Relaxed surfaces of Y2Pd6Al (C2/m)

Miller indices refer to the conventional cell with roughly a = 9.6 Å, b = 5.6 Å, c = 6.1 Å, beta = 104.0°. A slab's termination, or an adsorbate's site, needn't be the most stable one. Unless it was free, the lattice is the bulk crystal's, which may come from another functional.

A (001) slab (3 Al, 18 Pd and 6 Y atoms), relaxed in r2SCAN+rVV10:
27
Lattice="5.5948 0 0 2.7494 4.8726 0 0 0 30.5332" pbc="T T F"
Pd 0.184 0.108 7.71
Pd 2.91 0.112 7.687
Pd 1.527 2.48 7.687
Y 4.317 2.521 8.636
Al 7.081 4.135 9.463
Y 1.523 0.889 10.338
Pd 5.667 3.309 11.238
Pd 4.306 0.939 11.278
Pd 2.934 3.289 11.278
Pd 5.888 1.737 13.458
Pd 7.269 4.245 13.516
Pd 4.406 4.275 13.458
Y 3.069 1.792 14.346
Al 5.834 3.407 15.267
Y 0.254 0.148 16.187
Pd 4.398 2.568 17.017
Pd 3.029 0.204 17.076
Pd 1.666 2.538 17.076
Pd 4.611 1.001 19.256
Pd 3.138 3.524 19.256
Pd 6 3.504 19.296
Y 1.8 1.051 20.196
Al 4.586 2.678 21.07
Y 7.35 4.292 21.897
Pd 3.139 1.833 22.823
Pd 6.008 1.829 22.846
Pd 4.545 4.333 22.846

A (021) slab (5 Al, 30 Pd and 10 Y atoms), relaxed in r2SCAN+rVV10:
45
Lattice="7.2817 0 0 2.7997 8.5602 0 0 0 26.9813" pbc="T T F"
Pd 3.507 1.456 7.734
Pd 6.286 4.051 8.005
Y 9.111 6.25 8.171
Pd 4.109 8.541 8.26
Al 3.898 3.712 8.399
Pd 1.552 3.313 8.842
Pd 6.738 7.6 8.79
Y 6.231 1.378 8.878
Pd 4.511 5.949 9.097
Pd 7.342 5.205 10.149
Y 2.862 1.271 10.505
Pd 2.937 7.745 10.482
Pd 5.185 3.544 10.555
Al 7.838 7.431 10.972
Pd 7.8 2.806 11.375
Y 2.822 4.953 11.364
Pd 5.47 6.97 11.454
Pd 5.697 1.084 11.711
Pd 1.166 0.348 12.721
Pd 4.138 2.932 12.978
Y 6.827 5.018 13.096
Pd 9.141 7.187 13.06
Al 1.761 2.563 13.491
Y 3.978 0.108 13.885
Pd 4.463 6.499 13.922
Pd 6.667 2.194 14.003
Pd 2.357 4.778 14.26
Pd 5.108 4.043 15.27
Pd 8.134 6.717 15.528
Y 0.701 0.173 15.618
Pd 3.005 2.321 15.607
Al 5.766 6.256 16.009
Pd 5.62 1.582 16.426
Y 7.942 3.855 16.476
Pd 3.385 5.942 16.499
Pd 6.262 8.481 16.833
Pd 9.093 7.737 17.885
Pd 1.971 1.814 18.139
Y 4.574 3.748 18.103
Pd 6.866 6.087 18.191
Al 6.906 1.414 18.582
Pd 2.213 5.145 18.722
Y 4.493 7.437 18.81
Pd 4.518 1.075 18.977
Pd 7.298 3.67 19.247

A (100) slab (3 Al, 18 Pd and 6 Y atoms), relaxed in r2SCAN+rVV10:
27
Lattice="5.6426 0 0 0 5.9807 0 0 0 27.3794" pbc="T T F"
Y 0 0.228 7.732
Pd 1.322 3.331 7.776
Pd 4.321 3.331 7.776
Pd 2.821 1.096 7.97
Al 2.821 4.857 8.914
Pd 1.358 0.397 10.23
Pd 4.284 0.397 10.23
Pd 2.821 2.764 10.197
Y 0 3.509 10.293
Y 2.821 4.921 12.345
Pd 1.467 2.073 12.474
Pd 4.176 2.073 12.474
Pd 0 5.738 12.514
Al 0 3.632 13.69
Pd 0 1.526 14.865
Pd 1.467 5.191 14.906
Pd 4.176 5.191 14.906
Y 2.821 2.343 15.034
Pd 1.358 0.887 17.15
Pd 4.284 0.887 17.15
Y 0 3.756 17.087
Pd 2.821 4.5 17.182
Al 2.821 2.407 18.465
Pd 2.821 0.188 19.41
Y 0 1.055 19.648
Pd 1.322 3.933 19.604
Pd 4.321 3.933 19.604

A (31-2) slab (5 Al, 30 Pd and 10 Y atoms), relaxed in r2SCAN+rVV10:
45
Lattice="7.2817 0 0 1.0382 9.6902 0 0 0 26.4937" pbc="T T F"
Pd 2.493 7.857 7.894
Y 1.033 3.178 8.398
Pd 5.651 4.285 8.726
Pd 2.893 5.375 8.745
Al 1.065 9.61 8.693
Pd 5.91 9.027 8.808
Pd 2.347 0.629 8.891
Y 7.225 6.586 9.303
Pd 6.116 1.796 9.763
Pd 3.505 2.886 9.867
Y 3.244 7.832 10.514
Pd 7.144 4.065 10.945
Al 2.252 4.697 10.975
Pd 4.644 5.302 11.034
Pd 7.678 8.947 10.952
Pd 4.017 0.475 11.064
Y 1.139 1.519 11.55
Pd 0.938 6.489 12.072
Pd 5.636 7.569 12.156
Y 4.424 2.866 12.672
Pd 1.552 3.942 13.179
Pd 1.974 8.763 13.178
Al 4.372 9.388 13.247
Pd 5.733 0.324 13.315
Pd 6.154 5.145 13.314
Y 3.283 6.221 13.822
Pd 2.07 1.518 14.338
Pd 6.769 2.597 14.422
Y 6.567 7.567 14.944
Pd 3.689 8.612 15.43
Pd 0.029 0.139 15.541
Pd 3.062 3.784 15.46
Al 5.454 4.39 15.519
Pd 0.563 5.022 15.549
Y 4.463 1.254 15.98
Pd 4.201 6.201 16.627
Pd 1.591 7.291 16.73
Y 0.482 2.5 17.191
Pd 5.359 8.457 17.603
Pd 1.797 0.06 17.686
Pd 4.814 3.711 17.749
Pd 2.056 4.802 17.768
Al 7.68 9.166 17.801
Y 6.674 5.908 18.096
Pd 5.214 1.23 18.6

A (311) slab (5 Al, 30 Pd and 10 Y atoms), relaxed in r2SCAN+rVV10:
45
Lattice="8.2223 0 0 3.2682 8.3925 0 0 0 26.4913" pbc="T T F"
Pd 3.99 5.908 7.832
Y 5.573 1.265 8.317
Pd 2.686 0.485 8.649
Al 10.022 6.506 8.577
Pd 5.659 4.054 8.719
Pd 8.348 4.759 8.65
Pd 8.186 0.045 8.843
Y 2.59 3.351 9.18
Pd 7.922 7.289 9.647
Pd 7.697 2.459 9.889
Y 4.599 6.325 10.45
Pd 4.063 1.313 10.798
Pd 9.818 5.493 10.864
Pd 1.374 0.884 11.037
Al 5.583 3.17 10.969
Pd 7.123 5.028 11.12
Y 9.873 8.355 11.491
Pd 3.425 3.827 11.952
Pd 6.652 7.487 12.207
Y 8.466 2.96 12.702
Pd 2.976 6.289 13.064
Pd 5.453 2.057 13.158
Al 4.499 8.154 13.246
Pd 8.498 5.858 13.333
Pd 2.753 1.627 13.427
Y 5.485 4.956 13.789
Pd 7.3 0.428 14.284
Pd 2.304 4.089 14.539
Y 7.347 7.953 15
Pd 6.828 2.888 15.371
Al 8.368 4.745 15.522
Pd 4.354 7.032 15.454
Pd 4.133 2.422 15.628
Pd 9.888 6.603 15.694
Y 1.13 1.59 16.042
Pd 6.255 5.457 16.602
Pd 6.029 0.626 16.844
Y 3.139 4.564 17.312
Pd 5.766 7.87 17.648
Pd 5.603 3.156 17.841
Pd 8.292 3.862 17.773
Pd 3.043 7.43 17.842
Al 3.929 1.409 17.915
Y 8.379 6.65 18.174
Pd 1.739 2.008 18.659

A (310) slab (4 Al, 24 Pd and 8 Y atoms), relaxed in r2SCAN+rVV10:
36
Lattice="5.9807 0 0 1.1743 9.6747 0 0 0 25.5721" pbc="T T F"
Pd 0.187 0.866 7.837
Pd 1.053 5.689 7.846
Pd 3.27 7.12 8.436
Y 3.569 2.03 8.593
Al 4.792 5.224 8.613
Y 6.151 8.224 8.873
Pd 6.261 3.292 9.059
Pd 3.272 9.506 9.552
Pd 2.736 4.543 9.669
Pd 5.727 0.973 10.441
Pd 6.367 5.821 10.479
Pd 2.074 2.297 11.03
Y 3.505 6.988 11.2
Al 3.612 0.392 11.412
Y 4.936 3.531 11.623
Pd 6.356 8.196 11.784
Pd 2.097 4.653 12.36
Pd 2.689 9.513 12.446
Pd 5.75 5.891 13.126
Pd 5.168 1.076 13.212
Pd 2.083 7.207 13.788
Y 2.328 2.198 13.949
Al 3.652 5.336 14.16
Y 4.934 8.416 14.372
Pd 5.19 3.431 14.542
Pd 1.537 4.755 15.131
Pd 2.072 9.582 15.093
Pd 4.528 1.186 15.903
Pd 5.167 5.897 16.02
Pd 1.003 2.436 16.513
Y 2.288 7.179 16.699
Al 2.472 0.504 16.959
Y 3.695 3.699 16.979
Pd 5.168 8.284 17.136
Pd 0.231 0.04 17.726
Pd 1.096 4.862 17.735

A (11-1) slab (6 Al, 36 Pd and 12 Y atoms), relaxed in r2SCAN+rVV10:
54
Lattice="7.2817 0 0 -2.2959 10.9514 0 0 0 27.1991" pbc="T T F"
Al -2.271 10.949 7.814
Pd 2.293 0.505 8.105
Pd 0.407 5.809 8.495
Y 0.93 3.06 8.586
Y -0.267 8.518 8.625
Pd 5.622 3.966 9.276
Pd 6.019 1.219 9.416
Pd 4.296 9.306 9.36
Pd 4.94 6.642 9.452
Pd 3.495 2.181 9.84
Pd 2.813 4.91 9.752
Pd 2.215 7.545 9.792
Pd 1.715 10.368 9.832
Y 1.098 0.236 10.839
Y -0.217 5.685 11.067
Pd -0.171 2.784 11.319
Pd -1.355 8.334 11.365
Al 2.217 3.376 11.558
Al 1.063 8.812 11.582
Pd 4.584 3.915 11.848
Pd 3.421 9.401 11.925
Y 3.259 6.474 12.319
Y 4.396 0.988 12.379
Pd 1.591 1.781 13.284
Pd 0.996 4.546 13.392
Pd 0.436 7.261 13.355
Pd -0.201 10.029 13.36
Pd 6.76 0.068 13.839
Pd 6.123 2.836 13.844
Pd 5.562 5.55 13.807
Pd 4.967 8.316 13.915
Y 2.163 9.108 14.82
Y 3.299 3.622 14.88
Pd 3.138 0.695 15.274
Pd 1.974 6.182 15.351
Al 5.496 1.285 15.618
Al 4.342 6.72 15.641
Pd 0.631 1.763 15.835
Pd -0.552 7.313 15.88
Y -0.506 4.412 16.132
Y -1.822 9.86 16.36
Pd 4.343 2.551 17.407
Pd 3.746 5.186 17.447
Pd 3.063 7.916 17.36
Pd 2.548 10.68 17.367
Pd 1.618 3.455 17.747
Pd 2.263 0.791 17.839
Pd 0.539 8.877 17.783
Pd 0.936 6.131 17.923
Y 6.825 1.579 18.574
Y 5.629 7.037 18.613
Pd 6.152 4.287 18.704
Pd 4.265 9.592 19.094
Al -0.749 10.099 19.385

A (011) slab (6 Al, 36 Pd and 12 Y atoms), relaxed in r2SCAN+rVV10:
54
Lattice="8.2223 0 0 1.7083 9.5104 0 0 0 27.8556" pbc="T T F"
Pd 4.507 8.735 7.859
Y 4.426 4.002 8.474
Pd 3.207 6.558 8.616
Pd 2.334 1.9 8.709
Al 4.386 0.71 8.854
Pd 8.199 9.064 9.154
Pd 7.338 4.479 9.417
Pd 1.797 4.35 9.598
Y 6.222 7.038 9.602
Pd 5.905 2.184 10.018
Y 3.23 9.048 10.297
Pd 9.244 6.908 10.518
Pd 8.574 2.211 10.564
Al 3.214 5.84 10.912
Pd 5.342 4.629 11.159
Pd 6.25 9.444 11.242
Y 3.327 2.532 11.519
Pd 8.934 9.435 11.678
Pd 4.797 7.241 12.124
Y 8.569 4.651 12.231
Pd 7.493 7.311 12.627
Pd 6.506 2.541 12.663
Al 0.459 1.414 12.905
Pd 2.619 0.22 13.139
Pd 3.396 4.984 13.206
Y 2.252 7.633 13.562
Pd 6.101 5.053 13.743
Pd 1.995 2.832 14.112
Y 5.844 0.252 14.294
Pd 4.7 2.901 14.65
Pd 5.478 7.665 14.717
Al 7.637 6.472 14.951
Pd 0.603 0.574 15.228
Pd 1.591 5.344 15.192
Y 7.749 3.234 15.624
Pd 3.3 0.644 15.732
Pd 9.093 7.961 16.178
Y 4.769 5.353 16.336
Pd 3.555 7.951 16.613
Pd 2.754 3.256 16.696
Al 4.882 2.045 16.943
Pd 7.074 0.977 17.337
Pd 7.745 5.674 17.292
Y 6.574 8.348 17.559
Pd 2.192 5.701 17.837
Y 1.874 0.847 18.254
Pd 6.299 3.535 18.258
Pd 0.759 3.406 18.438
Pd 1.606 8.332 18.702
Al 3.71 7.175 19.002
Pd 5.762 5.985 19.147
Pd 4.89 1.327 19.239
Y 3.671 3.883 19.382
Pd 5.297 8.66 19.997
